Relaxed structures: In0.375Ga0.625As/InAs0.5625P0.4375 on InP(001)

Each layer is strained to the substrate's lattice, and an alloy is one quasirandom cell.

A superlattice of the two layers (As39Ga15In33P9), relaxed in r2SCAN:
96
Lattice="8.3226 0 0 0 8.3226 0 0 0 35.5954" pbc="T T T"
Ga 4.17 4.243 0.654
Ga 8.314 4.215 0.68
Ga 4.16 8.229 0.693
In 0.003 8.285 0.753
As 2.09 4.262 2.022
As 6.233 4.262 2.038
As 2.206 8.214 2.168
As 6.119 8.213 2.166
In 2.134 2.122 3.543
In 6.189 2.116 3.548
Ga 2.119 6.192 3.555
Ga 6.204 6.196 3.561
As 0.001 6.231 4.871
As 0.002 2.072 5.021
As 4.16 6.129 4.996
As 4.16 2.187 5.167
In 0 4.191 6.518
Ga 4.161 4.198 6.537
In 0.001 8.276 6.522
In 4.16 8.281 6.534
As 2.184 4.178 7.992
As 6.14 4.178 7.991
As 2.079 8.318 8.11
As 6.244 8.318 8.109
Ga 2.117 2.124 9.404
Ga 6.206 2.125 9.404
Ga 2.116 6.211 9.393
Ga 6.207 6.21 9.394
As 0.001 2.204 10.718
As 0.001 6.134 10.668
As 4.161 2.088 10.836
As 4.161 6.24 10.788
In 8.321 8.303 12.124
Ga 0.003 4.204 12.161
Ga 4.159 4.196 12.181
Ga 4.163 8.292 12.176
As 2.076 4.249 13.543
As 6.247 4.25 13.528
As 2.164 8.241 13.593
As 6.158 8.242 13.597
In 2.092 2.091 15.05
In 6.232 2.103 15.041
Ga 2.097 6.239 15.008
Ga 6.226 6.229 15
As 4.165 6.228 16.392
As 8.319 6.254 16.357
As 4.166 2.088 16.602
As 8.319 2.067 16.585
In 0.007 4.227 18.028
In 4.156 4.216 18.065
In 4.197 8.264 18.064
In 8.286 8.252 18.075
As 2.074 4.199 19.624
As 6.251 4.195 19.6
As 2.086 8.278 19.608
P 6.236 8.277 19.587
In 6.242 2.03 21.065
In 2.078 2.072 21.139
In 2.119 6.244 21.237
In 6.211 6.281 21.16
As 4.187 2.074 22.678
As 8.294 2.071 22.683
P 4.192 6.246 22.701
As 8.299 6.247 22.722
In 4.211 4.202 24.211
In 4.206 8.281 24.217
In 8.276 0.007 24.275
In 8.271 4.15 24.267
As 2.097 4.175 25.762
P 6.223 4.173 25.768
As 2.096 8.308 25.755
P 6.224 8.308 25.763
In 6.199 2.076 27.213
In 2.126 2.071 27.303
In 6.241 6.244 27.263
In 2.077 6.251 27.352
P 4.192 2.059 28.768
As 8.296 2.068 28.782
P 4.187 6.261 28.777
P 8.293 6.254 28.788
In 4.178 4.154 30.198
In 4.211 0.004 30.278
In 8.309 4.203 30.288
In 8.267 8.28 30.332
As 2.096 0.001 31.822
As 2.118 4.161 31.789
As 6.205 4.16 31.819
P 6.221 8.32 31.846
In 6.168 6.269 33.347
In 2.103 2.095 33.381
In 6.218 2.05 33.356
In 2.156 6.229 33.369
As 8.317 6.17 34.822
As 8.315 2.165 34.921
P 4.168 6.25 34.925
As 4.168 2.062 34.999
